Relaxed structures from a DFT study of C on N's site in Si3N4 (P63/m)

They can include metastable forms and reference structures, such as a clean host or a free molecule. Learned potentials proposed many of the starting structures, and made any amorphous part.

A periodic cell (CN95Si72, charge -1), relaxed in DD-r2SCAN (24.8% exact exchange):
168
Lattice="0 -13.1054 0 11.3496 -6.5527 0 -3.7832 6.5527 11.5686" pbc="T T T"
N 8.581 -15.272 0.725
Si 5.367 -14.614 0.723
Si 9.978 -14.258 0.729
N 5.18 -12.898 0.722
N 8.934 -11.152 0.736
N 1.368 -11.147 0.722
Si -0.21 -10.447 0.725
Si 7.359 -10.449 0.722
N 0.002 -8.741 0.732
N 4.797 -8.717 0.722
N 7.569 -8.741 0.717
Si 1.584 -8.064 0.727
Si 9.151 -8.067 0.72
Si 6.196 -7.705 0.717
N 1.406 -6.348 0.726
N 8.968 -6.35 0.722
N 5.151 -4.596 0.713
Si 3.575 -3.893 0.723
N 1.014 -2.164 0.724
N 3.785 -2.184 0.72
Si 2.41 -1.15 0.725
N 10.337 -17.494 2.17
Si 7.775 -15.77 2.171
N 6.201 -15.059 2.167
N 2.38 -13.309 2.169
N 9.953 -13.313 2.174
Si 5.154 -11.955 2.169
Si 2.201 -11.592 2.167
Si 9.767 -11.597 2.176
N 3.782 -10.918 2.164
N 6.55 -10.943 2.168
Si 3.994 -9.21 2.17
N 2.417 -8.509 2.173
N 9.981 -8.518 2.165
N 6.176 -6.764 2.158
Si 1.378 -5.4 2.171
Si 8.939 -5.406 2.17
Si 5.979 -5.048 2.161
N 0 -4.369 2.176
N 2.767 -4.381 2.164
N 7.566 -4.371 2.155
Si 0.21 -2.661 2.17
N 8.58 -15.27 3.613
Si 5.368 -14.614 3.617
Si 9.973 -14.257 3.619
N 5.176 -12.896 3.613
N 8.928 -11.158 3.618
N 1.373 -11.132 3.609
Si 7.355 -10.451 3.615
Si -0.208 -10.442 3.616
N 0.001 -8.735 3.618
N 4.801 -8.716 3.612
N 7.573 -8.75 3.599
Si 1.584 -8.059 3.618
Si 9.151 -8.069 3.612
Si 6.206 -7.705 3.61
N 8.982 -6.354 3.61
N 1.397 -6.345 3.616
N 5.145 -4.605 3.584
Si 3.576 -3.893 3.622
N 1.004 -2.155 3.615
N 3.784 -2.179 3.61
Si 2.407 -1.148 3.618
N 6.213 -6.771 5.039
N 7.589 -4.37 5.019
N 2.709 -4.333 5.04
Si 5.155 -11.961 5.067
Si 2.202 -11.581 5.057
N 3.786 -10.913 5.06
N 6.548 -10.94 5.061
Si 3.999 -9.204 5.063
N 2.418 -8.506 5.063
N -1.406 -6.762 5.065
Si 1.366 -5.388 5.059
Si 8.944 -5.403 5.057
Si -1.595 -5.046 5.067
Si 5.975 -5.037 5.064
N -0.02 -4.368 5.064
Si 0.203 -2.661 5.061
Si 7.77 -2.671 5.06
N -1.377 -1.965 5.06
N 6.209 -1.935 5.054
N 2.361 -0.189 5.054
N -1 2.16 5.061
N 8.581 -15.281 6.508
N 5.178 -12.909 6.507
N 8.92 -11.154 6.51
N 1.377 -11.13 6.505
Si -0.204 -10.442 6.507
Si 7.349 -10.439 6.508
N 0.003 -8.733 6.509
N 4.801 -8.704 6.508
N 7.565 -8.737 6.508
Si 1.586 -8.051 6.508
Si 9.146 -8.062 6.508
Si -1.38 -7.709 6.51
Si 6.199 -7.676 6.508
N 1.397 -6.336 6.508
N 8.98 -6.345 6.508
C 5.141 -4.564 6.508
Si 3.557 -3.879 6.507
N 0.988 -2.145 6.507
N 3.74 -2.147 6.506
Si 5.345 -1.547 6.507
Si 2.384 -1.127 6.506
Si 5.155 -11.962 7.948
N 3.786 -10.914 7.952
N 6.548 -10.94 7.956
Si 3.999 -9.204 7.952
N 2.418 -8.505 7.954
N -1.407 -6.761 7.954
N 6.213 -6.771 7.976
Si 1.365 -5.388 7.957
Si -1.596 -5.046 7.953
Si 5.975 -5.037 7.952
N -0.021 -4.367 7.953
N 7.589 -4.37 7.998
N 2.709 -4.333 7.974
Si 0.203 -2.661 7.953
Si 7.77 -2.67 7.956
N -1.377 -1.965 7.956
N 6.209 -1.935 7.959
N 2.361 -0.19 7.958
Si -2.406 1.15 7.959
Si 2.202 1.524 7.953
N -1 2.16 7.953
Si 7.354 -10.45 9.402
N 0.001 -8.734 9.4
N 4.801 -8.716 9.403
N 7.573 -8.75 9.418
Si 1.584 -8.058 9.399
Si -1.377 -7.703 9.401
Si 6.205 -7.706 9.405
N 1.395 -6.344 9.4
N -2.422 -4.604 9.402
N 5.146 -4.606 9.432
Si 3.576 -3.895 9.393
N 1.004 -2.155 9.4
N 3.784 -2.18 9.401
Si -2.199 -1.515 9.404
Si 5.368 -1.509 9.397
Si 2.408 -1.149 9.393
N -2.366 0.199 9.406
N 5.177 0.209 9.401
N 1.373 1.974 9.4
Si -0.208 2.664 9.399
N -2.769 4.389 9.404
Si 5.154 -11.957 10.846
N 3.783 -10.919 10.844
N 6.551 -10.944 10.85
Si 3.994 -9.211 10.845
N 2.417 -8.507 10.845
N -1.4 -6.758 10.848
Si 1.376 -5.399 10.845
Si -1.583 -5.043 10.845
N -0.002 -4.367 10.844
N 2.767 -4.383 10.85
Si 0.209 -2.66 10.845
Si 7.776 -2.664 10.846
N 6.201 -1.957 10.845
N 2.383 -0.205 10.841
Si -2.409 1.149 10.846
Si 2.201 1.512 10.841
N -1.013 2.168 10.844
N 6.177 -6.765 10.857
Si 5.98 -5.048 10.855
N 7.566 -4.371 10.863
N -1.37 -1.966 10.852

A periodic cell (CN95Si72, charge +1), relaxed in r2SCAN:
168
Lattice="0 -13.173 0 11.4081 -6.5865 0 -3.8027 6.5865 11.6245" pbc="T T T"
N 8.622 -15.347 0.72
Si 5.394 -14.687 0.729
Si 10.026 -14.335 0.709
N 5.222 -12.958 0.734
N 1.374 -11.205 0.72
N 8.981 -11.217 0.726
Si -0.205 -10.495 0.709
N -0.001 -8.782 0.682
N 4.808 -8.756 0.726
Si 1.585 -8.103 0.709
N 1.41 -6.38 0.72
N 9.025 -6.373 0.726
N 5.18 -4.63 0.734
Si 3.596 -3.915 0.729
N 1.005 -2.171 0.734
N 3.802 -2.196 0.729
Si 2.416 -1.158 0.729
Si 7.403 -10.506 0.754
N 7.605 -8.782 0.848
Si 9.199 -8.095 0.754
Si 6.213 -7.745 0.754
N 10.393 -17.565 2.164
Si 7.816 -15.841 2.177
N 6.232 -15.141 2.178
N 2.39 -13.378 2.178
N 10.013 -13.392 2.164
Si 5.174 -12.016 2.19
Si 2.204 -11.656 2.177
Si 9.828 -11.674 2.171
N 3.796 -10.976 2.18
N 6.591 -10.983 2.217
Si 3.989 -9.261 2.171
N 2.408 -8.563 2.164
N 10.018 -8.56 2.217
N 6.206 -6.803 2.217
Si 1.386 -5.436 2.177
Si 8.997 -5.411 2.171
Si 6.02 -5.06 2.19
N 0.001 -4.397 2.18
N 2.784 -4.414 2.178
N 7.609 -4.387 2.18
Si 0.212 -2.684 2.19
N 8.622 -15.338 3.631
Si 5.391 -14.705 3.63
Si 10.03 -14.33 3.625
N 5.172 -12.988 3.623
N 1.365 -11.21 3.631
N 8.999 -11.248 3.63
Si -0.212 -10.494 3.625
N -0.001 -8.782 3.623
N 4.772 -8.756 3.63
Si 1.587 -8.109 3.625
N 1.419 -6.385 3.631
N 9.043 -6.342 3.63
N 5.179 -4.572 3.623
Si 3.582 -3.904 3.629
N 1.055 -2.2 3.623
N 3.802 -2.196 3.638
Si 2.433 -1.151 3.63
Si 7.404 -10.593 3.696
Si 9.273 -8.051 3.696
Si 6.137 -7.703 3.696
C 7.605 -8.782 4.235
Si 5.129 -12.078 5.09
Si 2.189 -11.664 5.087
N 6.578 -11.157 5.094
N 3.785 -10.995 5.087
Si 3.982 -9.285 5.078
N 2.413 -8.566 5.087
N -1.394 -6.8 5.087
N 6.062 -6.705 5.094
Si 1.4 -5.444 5.087
Si 8.981 -5.393 5.078
Si -1.556 -5.082 5.078
Si 5.989 -4.99 5.09
N 0.023 -4.397 5.087
N 2.792 -4.413 5.091
N 7.598 -4.368 5.087
Si 0.289 -2.692 5.09
Si 7.817 -2.651 5.087
N 6.228 -1.962 5.091
N -1.233 -1.898 5.094
N 2.387 -0.212 5.091
N -1.02 2.193 5.087
N 7.605 -8.782 5.963
N 8.621 -15.34 6.545
N 1.368 -11.209 6.545
N 9 -11.192 6.527
Si 7.393 -10.592 6.473
Si -0.21 -10.494 6.542
N -0.001 -8.782 6.545
N 4.82 -8.785 6.527
Si 1.587 -8.107 6.542
Si 9.278 -8.06 6.473
Si -1.379 -7.745 6.542
Si 6.143 -7.694 6.473
N 1.417 -6.383 6.545
N 8.994 -6.369 6.527
N 5.171 -12.991 6.557
N 5.177 -4.57 6.557
Si 3.58 -3.903 6.552
N 1.058 -2.199 6.557
N 3.802 -2.196 6.55
Si 5.391 -1.535 6.552
Si 2.435 -1.15 6.552
N 6.591 -10.968 7.95
N 6.218 -6.811 7.95
N -1.403 -1.98 7.95
Si 5.175 -12.017 7.984
N 3.8 -10.976 7.99
Si 4.003 -9.265 7.993
N 2.427 -8.556 7.993
N -1.41 -6.793 7.993
Si 1.385 -5.434 7.998
Si -1.585 -5.073 7.993
Si 6.018 -5.06 7.984
N -0.001 -4.393 7.99
N 2.781 -4.409 8.006
N 7.607 -4.39 7.99
Si 0.213 -2.682 7.984
Si 7.815 -2.67 7.999
N 6.229 -1.973 8.006
N 2.396 -0.205 8.006
Si -2.421 1.165 7.993
Si 2.207 1.517 7.998
N -1.018 2.175 7.993
N 7.605 -8.782 9.324
Si 7.403 -10.503 9.42
N -0.001 -8.782 9.444
N 4.818 -8.763 9.437
Si 1.59 -8.103 9.449
Si -1.384 -7.744 9.449
Si 6.215 -7.747 9.42
N -2.427 -4.619 9.437
N 5.175 -4.639 9.44
N 1 -2.163 9.44
Si -2.213 -1.51 9.42
N -2.393 0.208 9.437
N 5.231 0.215 9.44
Si -0.208 2.674 9.449
N 1.413 -6.377 9.453
Si 3.595 -3.915 9.457
N 3.802 -2.196 9.476
Si 5.394 -1.515 9.458
Si 2.416 -1.157 9.458
N 1.375 1.964 9.453
N -2.791 4.413 9.454
Si 5.191 -12.011 10.893
N 3.805 -10.978 10.896
N 6.59 -10.983 10.874
Si 4.008 -9.26 10.896
N 2.425 -8.556 10.899
N -1.41 -6.794 10.9
N 6.206 -6.803 10.874
Si 1.385 -5.425 10.906
Si -1.591 -5.071 10.896
Si 6.016 -5.077 10.893
N -0.001 -4.388 10.896
N 2.786 -4.395 10.919
N 7.603 -4.393 10.896
Si 0.2 -2.672 10.893
Si 7.807 -2.674 10.906
N -1.39 -1.973 10.874
N 6.215 -1.976 10.919
N 2.405 -0.216 10.919
Si -2.419 1.159 10.896
Si 2.214 1.512 10.906
N -1.018 2.177 10.899

A periodic cell (CN95Si72, net moment 1 μB), relaxed in r2SCAN:
168
Lattice="0 -13.173 0 11.4081 -6.5865 0 -3.8027 6.5865 11.6245" pbc="T T T"
N 8.622 -15.345 0.724
Si 5.392 -14.695 0.725
Si 10.028 -14.332 0.718
N 5.193 -12.974 0.721
N 1.372 -11.206 0.724
N 8.987 -11.204 0.73
Si -0.208 -10.495 0.718
Si 7.397 -10.511 0.74
N -0.001 -8.782 0.705
N 4.816 -8.768 0.73
Si 1.586 -8.105 0.718
Si 9.206 -8.098 0.74
Si 6.212 -7.737 0.74
N 1.412 -6.381 0.723
N 9.011 -6.374 0.73
N 5.18 -4.598 0.721
Si 3.59 -3.91 0.725
N 1.033 -2.188 0.721
N 3.802 -2.196 0.728
Si 2.424 -1.155 0.725
N 7.605 -8.782 0.789
N 10.391 -17.563 2.171
Si 7.815 -15.839 2.179
N 6.23 -15.137 2.18
N 2.388 -13.381 2.18
N 10.015 -13.391 2.171
Si 5.166 -12.032 2.177
Si 2.203 -11.658 2.179
Si 9.829 -11.67 2.177
N 3.794 -10.982 2.179
N 6.588 -11.049 2.173
Si 3.991 -9.264 2.177
N 2.408 -8.565 2.171
N 10.077 -8.529 2.173
N 6.15 -6.767 2.173
Si 1.388 -5.436 2.179
Si 8.994 -5.412 2.177
Si 6.01 -5.045 2.177
N 0.007 -4.396 2.179
N 2.789 -4.414 2.18
N 7.605 -4.382 2.179
Si 0.23 -2.682 2.177
N 8.621 -15.339 3.633
Si 5.392 -14.695 3.634
Si 10.03 -14.329 3.632
N 5.188 -12.975 3.633
N 8.991 -11.271 3.632
N 1.367 -11.209 3.633
Si 7.402 -10.579 3.633
Si -0.212 -10.495 3.632
N -0.001 -8.782 3.631
C 7.605 -8.782 3.633
N 4.756 -8.738 3.632
Si 1.588 -8.108 3.632
Si 9.262 -8.059 3.633
Si 6.15 -7.708 3.633
N 1.417 -6.384 3.633
N 9.067 -6.337 3.632
N 5.182 -4.593 3.633
Si 3.59 -3.909 3.634
N 1.036 -2.192 3.633
N 3.802 -2.196 3.635
Si 2.424 -1.156 3.634
Si 5.166 -12.032 5.09
Si 2.203 -11.658 5.087
N 3.794 -10.982 5.088
N 6.588 -11.05 5.092
Si 3.992 -9.264 5.087
N 2.408 -8.565 5.093
N -1.393 -6.804 5.093
N 6.15 -6.767 5.092
Si 1.388 -5.436 5.087
Si 8.993 -5.412 5.087
Si -1.579 -5.083 5.087
Si 6.009 -5.045 5.09
N 0.007 -4.396 5.088
N 2.789 -4.414 5.089
N 7.605 -4.382 5.088
Si 0.23 -2.682 5.09
Si 7.815 -2.666 5.087
N 6.229 -1.964 5.089
N -1.331 -1.943 5.092
N 2.388 -0.209 5.089
N -1.017 2.196 5.093
N 8.621 -15.345 6.543
N 5.193 -12.975 6.546
N 1.372 -11.207 6.543
N 8.987 -11.203 6.535
Si -0.208 -10.495 6.545
Si 7.396 -10.511 6.525
N 4.817 -8.769 6.535
N 7.605 -8.782 6.475
Si 1.587 -8.105 6.545
Si 9.206 -8.098 6.525
Si -1.38 -7.746 6.545
Si 6.212 -7.737 6.525
N 1.413 -6.381 6.543
N 9.01 -6.375 6.535
N 5.18 -4.598 6.546
Si 3.59 -3.91 6.544
N 1.033 -2.187 6.546
N 3.802 -2.196 6.545
Si 5.392 -1.522 6.545
Si 2.424 -1.155 6.545
N -0.001 -8.782 6.554
Si 5.182 -12.018 7.992
N 3.802 -10.978 7.994
N 6.588 -10.997 7.983
Si 4.011 -9.262 7.991
N 2.427 -8.557 7.995
N -1.409 -6.792 7.995
N 6.195 -6.794 7.983
Si 1.382 -5.43 7.994
Si -1.591 -5.068 7.991
Si 6.013 -5.066 7.992
N 0 -4.391 7.994
N 2.785 -4.41 7.998
N 7.605 -4.39 7.994
Si 0.21 -2.675 7.992
Si 7.813 -2.674 7.995
N -1.377 -1.969 7.983
N 6.228 -1.97 7.998
N 2.393 -0.207 7.998
Si -2.422 1.157 7.991
Si 2.211 1.517 7.995
N -1.02 2.176 7.995
Si 7.395 -10.5 9.437
N -0.001 -8.782 9.449
N 4.821 -8.763 9.443
N 7.605 -8.782 9.421
Si 1.591 -8.105 9.447
Si -1.383 -7.742 9.447
Si 6.222 -7.742 9.437
N 1.41 -6.38 9.446
N -2.428 -4.616 9.443
N 5.178 -4.618 9.446
N 1.016 -2.175 9.446
Si -2.211 -1.518 9.437
N -2.395 0.205 9.443
N 5.212 0.207 9.446
N 1.374 1.968 9.446
Si -0.21 2.674 9.447
N -2.787 4.412 9.447
Si 3.593 -3.914 9.451
N 3.802 -2.196 9.465
Si 5.394 -1.517 9.452
Si 2.419 -1.156 9.452
Si 5.184 -12.016 10.898
N 3.803 -10.977 10.897
N 6.586 -10.995 10.891
Si 4.012 -9.26 10.896
N 2.428 -8.555 10.898
N -1.411 -6.792 10.898
N 6.197 -6.793 10.891
Si 1.379 -5.431 10.9
Si -1.593 -5.068 10.896
Si 6.015 -5.069 10.898
N -0.002 -4.391 10.897
N 2.785 -4.41 10.906
N 7.605 -4.392 10.897
Si 0.207 -2.675 10.898
Si 7.816 -2.676 10.9
N -1.378 -1.971 10.891
N 6.228 -1.969 10.906
N 2.393 -0.208 10.906
Si -2.421 1.155 10.896
Si 2.211 1.52 10.9
N -1.019 2.174 10.898

A periodic cell (CN95Si72, charge -1), relaxed in r2SCAN:
168
Lattice="0 -13.173 0 11.4081 -6.5865 0 -3.8027 6.5865 11.6245" pbc="T T T"
N 8.625 -15.35 0.728
Si 5.395 -14.69 0.727
Si 10.029 -14.331 0.732
N 5.208 -12.965 0.726
N 1.374 -11.205 0.725
N 8.979 -11.21 0.739
Si -0.211 -10.501 0.728
Si 7.396 -10.503 0.726
N 0.002 -8.786 0.736
N 4.822 -8.761 0.725
N 7.608 -8.786 0.721
Si 1.592 -8.105 0.73
Si 9.198 -8.108 0.724
Si 6.228 -7.744 0.72
N 1.413 -6.381 0.729
N 9.015 -6.383 0.726
N 5.177 -4.619 0.716
Si 3.593 -3.913 0.726
N 1.019 -2.175 0.727
N 3.805 -2.195 0.724
Si 2.422 -1.156 0.728
N 10.39 -17.585 2.181
Si 7.815 -15.851 2.181
N 6.233 -15.137 2.177
N 2.392 -13.377 2.179
N 10.003 -13.381 2.184
Si 5.181 -12.016 2.179
Si 2.212 -11.652 2.178
Si 9.817 -11.657 2.187
N 3.801 -10.974 2.175
N 6.584 -11 2.179
Si 4.015 -9.257 2.18
N 2.43 -8.553 2.183
N 10.033 -8.562 2.175
N 6.208 -6.799 2.169
Si 1.385 -5.428 2.181
Si 8.985 -5.434 2.18
Si 6.01 -5.073 2.172
N 0 -4.391 2.186
N 2.781 -4.404 2.174
N 7.604 -4.394 2.165
Si 0.211 -2.674 2.18
N 8.625 -15.348 3.63
Si 5.395 -14.689 3.634
Si 10.024 -14.33 3.636
N 5.203 -12.963 3.63
N 1.38 -11.19 3.626
N 8.973 -11.216 3.636
Si -0.209 -10.496 3.633
Si 7.393 -10.505 3.632
N 0.001 -8.78 3.636
N 4.825 -8.76 3.629
N 7.612 -8.795 3.616
Si 1.592 -8.1 3.636
Si 9.198 -8.111 3.629
Si 6.238 -7.745 3.628
N 1.405 -6.378 3.633
N 9.029 -6.387 3.628
N 5.171 -4.629 3.602
Si 3.594 -3.914 3.639
N 1.009 -2.165 3.632
N 3.804 -2.19 3.628
Si 2.42 -1.154 3.635
N 7.627 -4.393 5.044
Si 5.181 -12.023 5.091
Si 2.213 -11.641 5.082
N 3.806 -10.97 5.085
N 6.582 -10.997 5.086
Si 4.02 -9.251 5.087
N 2.431 -8.549 5.087
N -1.414 -6.796 5.09
N 6.244 -6.805 5.064
Si 1.373 -5.416 5.083
Si 8.99 -5.43 5.081
Si -1.603 -5.072 5.091
Si 6.004 -5.063 5.09
N -0.02 -4.39 5.089
N 2.724 -4.356 5.064
Si 0.204 -2.675 5.086
Si 7.81 -2.684 5.085
N -1.383 -1.975 5.084
N 6.241 -1.945 5.078
N 2.372 -0.19 5.079
N -1.005 2.17 5.086
N 8.625 -15.359 6.54
N 5.206 -12.976 6.539
N 1.384 -11.188 6.537
N 8.965 -11.212 6.541
Si -0.205 -10.496 6.538
Si 7.387 -10.493 6.54
N 0.003 -8.777 6.54
N 7.604 -8.782 6.54
N 4.826 -8.749 6.539
Si 1.594 -8.092 6.54
Si 9.193 -8.104 6.539
Si -1.387 -7.748 6.541
Si 6.231 -7.716 6.539
N 1.405 -6.369 6.539
N 9.027 -6.378 6.539
C 5.167 -4.589 6.54
Si 3.577 -3.901 6.539
N 0.994 -2.156 6.539
N 3.759 -2.159 6.537
Si 5.373 -1.555 6.538
Si 2.397 -1.133 6.537
Si 5.181 -12.024 7.986
N 3.806 -10.97 7.99
N 6.582 -10.997 7.994
Si 4.02 -9.251 7.991
N 2.431 -8.548 7.993
N -1.414 -6.796 7.993
N 6.244 -6.805 8.015
Si 1.373 -5.416 7.996
Si -1.604 -5.072 7.991
Si 6.005 -5.063 7.99
N -0.021 -4.39 7.992
N 2.724 -4.357 8.013
N 7.628 -4.393 8.036
Si 0.204 -2.675 7.992
Si 7.81 -2.684 7.995
N -1.383 -1.975 7.995
N 6.242 -1.945 7.998
N 2.373 -0.19 7.996
Si -2.418 1.157 7.997
Si 2.213 1.532 7.992
N -1.005 2.171 7.991
Si 7.392 -10.504 9.448
N 0.001 -8.779 9.445
N 4.825 -8.761 9.449
Si 1.592 -8.1 9.444
Si -1.384 -7.743 9.446
Si 6.237 -7.745 9.45
N 1.402 -6.378 9.446
N -2.435 -4.628 9.448
Si 3.594 -3.915 9.438
N 1.009 -2.165 9.446
N 3.804 -2.192 9.446
Si -2.211 -1.523 9.449
Si 5.396 -1.517 9.442
Si 2.421 -1.155 9.439
N 5.205 0.209 9.447
N 1.38 1.983 9.446
Si -0.209 2.677 9.444
N -2.783 4.413 9.449
N 7.612 -8.795 9.463
N 5.172 -4.63 9.477
N -2.378 0.2 9.451
Si 5.18 -12.018 10.898
N 3.802 -10.975 10.897
N 6.585 -11.001 10.902
Si 4.014 -9.258 10.898
N 2.43 -8.55 10.898
N -1.408 -6.793 10.9
N 6.208 -6.799 10.909
Si 1.383 -5.427 10.897
Si -1.592 -5.069 10.897
Si 6.011 -5.074 10.908
N -0.002 -4.39 10.897
N 2.781 -4.407 10.903
N 7.605 -4.394 10.915
Si 0.21 -2.673 10.898
Si 7.816 -2.678 10.898
N -1.376 -1.975 10.904
N 6.234 -1.966 10.898
N 2.394 -0.205 10.893
Si -2.421 1.155 10.899
Si 2.212 1.52 10.894
N -1.019 2.178 10.896
